Relaxed structures: amorphous Hf51Si38Al11 oxide

A learned potential made each cell by melting and quenching, and DFT then relaxed it at 0 K.

A cell of the glass, with its volume free (Al4Hf18O68Si13), relaxed in r2SCAN+rVV10:
103
Lattice="10.9321 0 0 0 10.9321 0 0 0 10.9321" pbc="T T T"
O 9.641 2.142 0.35
O 6.818 9.809 0.293
Si 9.161 6.489 0.423
Al 6.731 0.561 0.833
O 10.537 6.271 1.241
Hf 0.383 8.499 1.245
Hf 6.253 7.737 1.335
O 1.144 3.931 1.359
O 1.954 7.379 1.396
O 5.963 5.753 1.595
O 8.157 7.092 1.569
Si 9.429 2.078 1.958
O 1.268 10.023 1.959
O 5.472 0.52 2.055
O 7.812 1.526 2.061
O 4.421 8.13 2.148
O 2.53 1.772 2.347
O 3.472 5.534 2.266
Al 10.701 4.958 2.426
Si 3.116 7.168 2.428
O 10.428 1.084 2.717
O 9.607 3.556 2.673
Si 5.024 5.07 2.673
O 4.68 3.454 2.781
O 10.092 8.586 2.923
Hf 2.479 3.575 2.977
O 6.844 8.697 3.107
Hf 1.342 0.486 3.269
Hf 6.157 2.053 3.325
Hf 5.178 10.002 3.512
O 1.132 5.124 3.555
O 9.525 5.824 3.735
Hf 8.597 7.658 3.655
O 3.215 10.324 3.802
O 7.15 3.676 3.89
O 2.708 7.395 3.983
O 5.16 5.703 4.118
O 1.387 2.521 4.477
O 5.865 0.595 4.557
Hf 8.608 4.43 4.861
O 4.856 8.766 5.076
O 7.411 6.314 5.206
O 1.04 10.477 5.177
Hf 1.641 6.096 5.262
O 2.998 4.464 5.397
Hf 2.735 9.204 5.396
O 9.22 10.875 5.426
O 9.872 2.532 5.503
Hf 5.328 6.916 5.626
O 0.865 7.952 5.625
O 8.998 8.197 5.64
Si 0.513 3.001 5.736
O 5.045 2.831 5.891
O 0.161 4.614 5.922
O 7.571 2.024 5.971
Hf 10.471 9.444 6.051
Si 9.005 1.296 6.23
O 3.346 7.305 6.417
Si 4.036 3.969 6.556
Si 6.178 2.028 6.778
O 3.402 10.503 6.776
O 8.467 4.727 6.926
O 4.932 5.266 7.014
Hf 8.182 6.865 7.084
O 1.016 2.551 7.193
O 5.789 0.566 7.283
O 6.178 7.513 7.336
O 1.613 5.983 7.421
O 9.333 1.056 7.774
O 3.427 3.303 7.927
Si 2.599 7.175 7.893
Si 4.453 10.843 7.932
O 9.957 6.602 8.031
O 1.993 8.688 7.982
O 6.405 2.894 8.14
Hf 10.896 4.934 8.114
O 10.464 9.253 8.187
Al 2.172 1.855 8.371
O 1.121 0.296 8.586
O 7.942 8.92 8.7
O 7.441 6.073 8.768
O 3.74 1.081 8.887
O 9.7 3.398 8.866
Hf 5.404 6.267 8.886
Si 1.052 9.643 8.884
O 4.965 9.673 8.874
Hf 7.832 4.205 9.038
O 3.496 6.791 9.127
Hf 10.287 1.502 9.524
Si 9.331 9.184 9.471
Al 6.424 9.174 9.606
Hf 4.82 2.799 9.735
O 5.79 4.551 9.842
O 1.037 4.912 9.799
O 1.252 2.37 9.897
O 9.541 10.605 10.177
O 5.948 7.611 10.298
O 0.986 9.153 10.358
O 6.185 1.748 10.627
O 9.566 7.94 10.559
Si 1.68 3.768 10.737
O 8.681 5.142 10.676
O 3.297 3.556 10.798

A cell of the glass, with its volume free (Al4Hf18O68Si13), relaxed in r2SCAN+rVV10:
103
Lattice="10.9312 0 0 0 10.9312 0 0 0 10.9312" pbc="T T T"
Si 1.885 0.669 0.131
Hf 9.888 4.077 0.158
O 6.534 4.796 0.151
O 9.794 2.205 0.495
O 8.858 5.964 0.819
O 3.66 4.037 0.855
O 0.561 0.303 1.036
Hf 9.407 0.357 1.011
Si 2.23 3.379 1.064
O 0.993 4.499 1.098
O 0.15 7.223 1.222
O 2.922 0.284 1.333
Si 1.516 8.144 1.299
Si 7.38 5.349 1.353
O 4.89 9.296 1.366
O 5.651 0.897 1.501
O 8.732 8.981 1.59
O 2.58 6.917 1.701
Hf 4.69 7.319 1.676
O 8.071 4.012 1.99
Al 1.082 5.942 2.118
O 6.45 6.374 2.215
Al 4.343 10.742 2.314
O 8.133 1.06 2.536
O 1.969 2.574 2.49
O 1.507 9.021 2.615
Si 6.56 0.976 2.901
O 10.153 10.466 2.931
Hf 1.419 10.919 3.012
Si 9.258 9.046 3.125
O 10.501 3.563 3.23
O 5.74 10.711 3.618
O 4.792 8.053 3.686
O 6.397 2.317 3.832
Si 0.95 2.926 3.75
Hf 8.576 3.415 3.82
O 0.972 5.948 3.812
O 3.303 10.764 3.772
O 9.745 7.753 3.91
O 4.086 5.411 4.148
O 0.556 1.448 4.279
O 8.289 9.755 4.279
O 9.086 5.15 4.748
Al 5.16 6.672 4.713
O 1.891 3.698 4.8
O 0.529 10.111 4.896
Hf 9.698 0.268 4.98
O 6.845 4.354 4.975
Hf 4.454 9.493 5.05
O 8.961 2.035 5.157
Si 3.296 4.435 5.171
Hf 10.696 6.452 5.236
O 6.88 6.805 5.237
Si 5.943 2.989 5.287
O 4.357 3.202 5.391
O 2.688 8.989 5.698
Si 7.85 5.566 5.788
Hf 7.811 8.653 6.027
Si 1.202 9.274 6.084
O 6.129 9.596 6.072
O 4.532 7.386 6.15
O 0.336 7.971 6.426
O 8.889 6.795 6.538
O 6.507 2.288 6.581
O 2.931 5.196 6.57
O 9.087 10.246 6.685
O 0.094 5.185 6.917
O 7.944 4.706 7.203
O 1.074 10.267 7.403
O 3.805 10.875 7.378
O 1.885 2.331 7.713
Al 2.227 0.645 7.937
Hf 3.851 6.816 7.884
Hf 1.603 4.237 8.009
O 7.585 8.644 8.025
Hf 7.329 3.029 8.272
O 8.643 1.546 8.4
Hf 9.545 5.656 8.356
O 2.318 7.921 8.365
Si 4.834 10.245 8.454
O 5.739 6.288 8.587
O 5.074 8.598 8.561
Hf 8.377 10.604 8.665
O 6.347 10.851 8.714
O 3.119 5.111 9.011
Si 6.619 7.656 9.018
O 5.609 3.23 9.149
Hf 0.864 8.932 9.11
O 10.502 7.313 9.348
O 8.057 6.736 9.38
O 8.689 4.126 9.516
O 0.166 4.572 9.453
O 1.703 0.098 9.564
O 4.294 10.683 9.942
O 9.823 9.742 9.988
Hf 4.787 4.72 10.21
O 6.93 8.517 10.479
O 7.836 0.215 10.734
O 1.947 2.292 10.827
O 4.588 6.687 10.822
Hf 9.091 7.803 10.791
O 1.759 8.89 10.869
Hf 5.994 10.375 10.901

A cell of the glass, with its volume free (Al2Hf18O65Si13), relaxed in r2SCAN+rVV10:
98
Lattice="10.8849 0 0 0 10.8849 0 0 0 10.8849" pbc="T T T"
O 9.814 6.849 0.034
O 2.797 6.239 0.157
O 7.453 8.989 0.178
Al 8.09 2.393 0.296
Hf 2.861 8.371 0.378
Hf 4.982 2.572 0.552
Al 5.887 9.612 0.645
O 9.807 2.448 0.687
O 4.138 4.152 1.11
O 4.919 8.195 1.074
Si 10.324 5.828 1.181
Si 2.203 0.573 1.265
O 0.802 4.962 1.29
Hf 9.158 8.726 1.441
O 6.906 1.833 1.5
O 2.719 9.994 1.549
O 9.255 4.65 1.592
O 0.817 1.221 1.848
O 3.441 1.551 1.772
O 8.652 10.727 1.838
Hf 2.775 5.407 2.128
O 2.392 7.479 2.163
O 6.033 10.39 2.2
O 10.875 9.287 2.288
Hf 10.857 3.161 2.358
Si 7.281 0.488 2.453
O 10.216 6.853 2.461
O 7.828 7.637 2.548
O 6.676 5.458 2.7
Hf 5.781 7.321 2.698
O 2.086 3.456 2.963
Si 3.198 2.298 3.283
Hf 8.556 5.688 3.319
O 4.396 5.843 3.333
O 4.711 2.821 3.441
O 9.645 2.172 3.459
Hf 1.037 8.118 3.491
O 1.766 5.991 3.913
O 7.4 1.008 3.989
O 10.425 4.609 4.003
O 7.599 3.658 4.187
Hf 5.653 4.359 4.151
O 5.745 8.316 4.329
O 2.703 1.303 4.415
Si 8.391 2.237 4.471
Si 0.536 5.588 4.843
O 1.946 9.257 4.797
O 10.743 7.102 5.019
O 8.226 6.181 5.133
O 9.097 9.416 5.607
Hf 2.371 10.848 5.839
O 8.904 2.084 5.974
O 5.078 4.139 5.993
Hf 9.094 7.513 6.241
Hf 5.677 8.898 6.179
O 0.367 0.26 6.285
O 0.941 5.124 6.332
O 4.326 10.364 6.306
Si 10.075 10.142 6.707
O 7.06 7.402 6.94
O 4.342 7.751 6.968
Si 4.65 3.324 7.328
O 5.338 1.841 7.434
O 3.056 3.154 7.499
O 10.678 8.799 7.461
Si 0.14 5.157 7.74
O 9.859 6.292 7.698
O 6.415 9.981 7.822
O 9.075 10.858 7.797
O 2.693 0.473 7.886
Hf 9.376 2.065 7.878
O 10.64 3.659 8.064
Hf 4.698 0.24 8.348
O 7.84 3.165 8.295
Si 7.18 7.076 8.541
Si 4.261 7.5 8.546
O 5.346 4.179 8.567
O 3.446 6.103 8.64
O 8.4 8.139 8.825
Hf 2.108 2.11 8.972
O 0.939 5.938 8.996
O 0.104 1.437 9.086
Si 6.868 4.148 9.07
O 7.575 5.601 9.061
O 5.752 7.338 9.21
Hf 10.544 7.862 9.262
O 3.734 8.796 9.383
Hf 7.771 10.128 9.374
Si 2.404 5.448 9.681
O 4.039 1.795 9.872
O 2.186 3.892 9.92
O 8.48 1.119 9.98
O 1.21 8.42 10.244
O 5.837 10.755 10.169
O 9.814 9.662 10.373
O 1.779 0.677 10.591
O 6.793 3.492 10.594
Hf 10.526 0.659 10.859
